Relaxed structures: Pd(001) on Y2O3(110) (bixbyite structure)

The metal film is strained to fit the substrate, and the learned potential PET-MAD placed it. DFT then relaxed the substrate's upper half and the film's two nearest planes, with the rest of the film rigid.

The strained film alone (44 Pd atoms), relaxed in r2SCAN+rVV10:
44
Lattice="-3.0551 8.641 0 -9.1652 0 0 0 0 32.9449" pbc="T T F"
Pd -3.938 0.328 20.895
Pd -9.771 8.639 20.941
Pd -8.413 2.131 21.026
Pd -6.675 4.206 21.017
Pd -8.169 6.478 21.117
Pd -9.762 4.373 21.163
Pd -11.283 6.488 21.323
Pd -5.56 6.723 21.349
Pd -3.744 8.629 21.319
Pd -2.249 2.31 21.36
Pd -3.967 4.535 21.41
Pd -6.488 1.957 22.805
Pd -8.105 8.357 23.11
Pd -8.072 3.929 23.244
Pd -2.518 0.232 23.315
Pd -4.098 2.569 23.315
Pd -11.008 8.451 23.338
Pd -9.735 1.969 23.388
Pd -2.189 4.338 23.371
Pd -5.773 5.024 23.418
Pd -9.48 6.135 23.377
Pd -3.815 6.711 23.378
Pd -0.683 0.046 25.369
Pd -4.293 0.831 25.369
Pd -7.904 1.617 25.369
Pd -2.349 2.402 25.369
Pd -5.96 3.188 25.369
Pd -9.57 3.973 25.369
Pd -4.015 4.759 25.369
Pd -7.626 5.544 25.369
Pd -11.236 6.33 25.369
Pd -5.682 7.115 25.369
Pd -9.292 7.901 25.369
Pd -2.488 0.438 27.315
Pd -6.098 1.224 27.315
Pd -9.709 2.009 27.315
Pd -4.154 2.795 27.315
Pd -7.765 3.581 27.315
Pd -2.21 4.366 27.315
Pd -5.821 5.152 27.315
Pd -9.431 5.937 27.315
Pd -3.877 6.723 27.315
Pd -7.487 7.508 27.315
Pd -11.098 8.294 27.315

The substrate's slab alone (48 O and 32 Y atoms), relaxed in r2SCAN+rVV10:
80
Lattice="-3.0551 8.641 0 -9.1652 0 0 0 0 32.9449" pbc="T T F"
O -3.92 4.39 5.5
O -6.877 6.312 5.565
O -9.703 2.735 5.732
Y -7.374 8.434 5.7
O -5.504 1.663 5.784
Y -7.662 2.129 5.909
Y -4.6 6.423 5.876
Y -1.822 4.477 6.059
O -2.401 6.682 6.081
O -5.33 8.623 6.123
Y -4.784 3.307 7.224
O -8.303 0.817 7.447
Y -1.335 1.385 7.526
O -7.094 3.423 7.501
O -8.297 7.821 7.515
Y -7.466 5.655 7.609
O -2.595 3.245 7.749
O -9.658 5.267 7.749
O -5.146 5.54 7.792
Y -10.524 7.386 7.859
O -2.322 0.101 9.156
O -5.114 2.201 9.238
Y -7.428 2.013 9.287
O -2.597 6.333 9.424
Y -4.58 0.002 9.524
O -9.64 2.306 9.548
Y -1.542 4.313 9.504
O -7.107 6.431 9.734
Y -4.792 6.62 9.735
O -9.907 8.563 9.817
Y -1.72 1.218 11.097
O -7.105 3.055 11.22
O -9.642 5.394 11.198
O -2.582 3.374 11.29
Y -4.781 2.96 11.364
O -5.115 5.175 11.445
Y -10.891 7.281 11.364
O -3.914 0.801 11.519
O -3.914 7.835 11.528
Y -7.44 5.261 11.606
O -6.969 0.005 12.915
O -0.727 1.928 12.999
Y -10.495 4.181 12.992
Y -4.579 6.478 13.232
O -6.837 6.801 13.151
Y -7.639 2.16 13.259
O -2.325 6.163 13.315
Y -4.775 0.134 13.5
O -5.383 2.386 13.469
O -8.311 4.314 13.556
O -2.221 3.514 14.943
O -5.26 5.106 14.928
Y -10.882 7.713 14.859
O -4.059 7.788 15.019
Y -1.328 1.354 15.082
Y -7.455 5.687 15.098
O -3.526 0.939 15.195
O -8.153 1.282 15.294
Y -4.383 3.077 15.313
O -8.685 7.569 15.273
O -8.488 4.413 16.672
Y -4.425 6.326 16.72
O -11.26 6.484 16.679
O -5.619 2.007 16.926
Y -1.558 4.298 17.004
O -6.601 6.588 17.041
Y -7.604 8.6 17.081
O -1.011 2.081 17.196
Y -7.832 2.284 17.328
O -3.815 4.218 17.33
Y -7.971 5.505 18.52
O -4.061 7.398 18.615
O -8.79 7.585 18.555
O -3.488 1.202 18.741
Y -4.816 2.936 18.69
Y -10.899 7.243 18.701
O -8.295 0.809 18.864
Y -1.322 0.805 18.897
O -6.807 3.684 18.932
O -10.125 5.14 18.953

The strained film alone (44 Pd atoms), relaxed in r2SCAN+rVV10:
44
Lattice="-3.0551 8.641 0 -9.1652 0 0 0 0 32.9449" pbc="T T F"
Pd -6.087 0.055 21.008
Pd -0.532 0.84 21.008
Pd -4.143 1.626 21.008
Pd -7.753 2.411 21.008
Pd -2.199 3.197 21.008
Pd -5.809 3.982 21.008
Pd -9.42 4.768 21.008
Pd -3.865 5.553 21.008
Pd -7.475 6.339 21.008
Pd -11.086 7.125 21.008
Pd -5.531 7.91 21.008
Pd -7.891 0.448 23.002
Pd -2.337 1.234 23.002
Pd -5.947 2.019 23.002
Pd -9.558 2.805 23.002
Pd -4.003 3.59 23.002
Pd -7.614 4.376 23.002
Pd -2.059 5.161 23.002
Pd -5.67 5.947 23.002
Pd -9.28 6.732 23.002
Pd -3.725 7.518 23.002
Pd -7.336 8.304 23.002
Pd -6.084 0.057 25.002
Pd -0.53 0.843 25.002
Pd -4.14 1.628 25.002
Pd -7.751 2.414 25.002
Pd -2.196 3.199 25.002
Pd -5.807 3.985 25.002
Pd -9.417 4.771 25.002
Pd -3.863 5.556 25.002
Pd -7.473 6.342 25.002
Pd -11.084 7.127 25.002
Pd -5.529 7.913 25.002
Pd -7.89 0.45 26.948
Pd -2.335 1.236 26.948
Pd -5.946 2.021 26.948
Pd -9.556 2.807 26.948
Pd -4.001 3.592 26.948
Pd -7.612 4.378 26.948
Pd -2.057 5.163 26.948
Pd -5.668 5.949 26.948
Pd -9.278 6.734 26.948
Pd -3.724 7.52 26.948
Pd -7.334 8.306 26.948
